Relaxed surfaces of Ca2Ba3As3 (P63/mcm)

Miller indices refer to the conventional cell with roughly a = 9.2 Å, c = 7.0 Å. A slab's termination, or an adsorbate's site, needn't be the most stable one. Unless it was free, the lattice is the bulk crystal's, which may come from another functional.

A (0001) slab with N added as an adsorbate (6 As, 6 Ba, 4 Ca and 1 N atoms, net moment 0.6 μB), relaxed in RPBE with the first 9 atoms held:
17
Lattice="9.3579 0 0 -4.679 8.1042 0 0 0 23.0699" pbc="T T F"
Ca 4.679 2.701 7.009
Ba -1.079 2.324 8.487
Ba 3.206 6.008 8.487
Ba -2.127 7.877 8.487
As 5.719 0.353 8.564
As 2.125 2.975 8.564
As 6.193 4.776 8.564
Ca 0 5.403 10.248
Ca 4.679 2.701 10.322
N 4.095 1.169 11.822
As -1.427 3.324 11.976
As 2.5 5.288 12.001
As -1.275 7.539 12.081
Ba 1.676 2.106 12.151
Ba 5.67 5.646 12.206
Ba 6.498 0.417 12.303
Ca 0.044 5.265 13.567

A (0001) slab with N added as an adsorbate (6 As, 6 Ba, 4 Ca and 1 N atoms, net moment 0.7 μB), relaxed in RPBE with the first 9 atoms held:
17
Lattice="9.3579 0 0 -4.679 8.1042 0 0 0 23.0699" pbc="T T F"
Ca 4.679 2.701 7.009
Ba -1.079 2.324 8.487
Ba 3.206 6.008 8.487
Ba -2.127 7.877 8.487
As 5.719 0.353 8.564
As 2.125 2.975 8.564
As 6.193 4.776 8.564
Ca 0 5.403 10.248
Ca 4.679 2.701 10.322
Ba 1.368 2.074 11.716
As 3.39 0.012 11.864
As -1.583 3.061 11.895
As 2.843 4.961 11.902
Ba 1.896 8.082 12.136
Ba 6.021 5.721 12.16
N -0.327 6.543 12.258
Ca 0.267 4.901 13.477

A (0001) slab with N added as an adsorbate (6 As, 6 Ba, 4 Ca and 1 N atoms), relaxed in RPBE with the first 9 atoms held:
17
Lattice="9.3579 0 0 -4.679 8.1042 0 0 0 23.0699" pbc="T T F"
Ca 4.679 2.701 7.009
Ba -1.079 2.324 8.487
Ba 3.206 6.008 8.487
Ba -2.127 7.877 8.487
As 5.719 0.353 8.564
As 2.125 2.975 8.564
As 6.193 4.776 8.564
Ca 0 5.403 10.248
Ca 4.679 2.701 10.322
N 0 0 10.308
Ba 7.092 0.189 11.705
Ba 1.296 1.867 11.704
Ba 5.647 6.048 11.705
As -1.602 3.434 11.935
As 2.505 5 11.935
As -0.904 7.774 11.935
Ca -0.001 5.402 13.427

A (0001) slab (6 As, 6 Ba and 4 Ca atoms, net moment 0.4 μB), relaxed in RPBE with the first 9 atoms held:
16
Lattice="9.3579 0 0 -4.679 8.1042 0 0 0 23.0699" pbc="T T F"
Ca 4.679 2.701 7.009
Ba -1.079 2.324 8.487
Ba 3.206 6.008 8.487
Ba -2.127 7.877 8.487
As 5.719 0.353 8.564
As 2.125 2.975 8.564
As 6.193 4.776 8.564
Ca 0 5.403 10.248
Ca 4.679 2.701 10.322
As -1.509 3.325 11.989
As 2.557 5.133 11.989
As -1.043 7.751 11.985
Ba 6.801 0.229 12.091
Ba 1.476 2.098 12.084
Ba 5.76 5.778 12.09
Ca 0.007 5.401 13.554
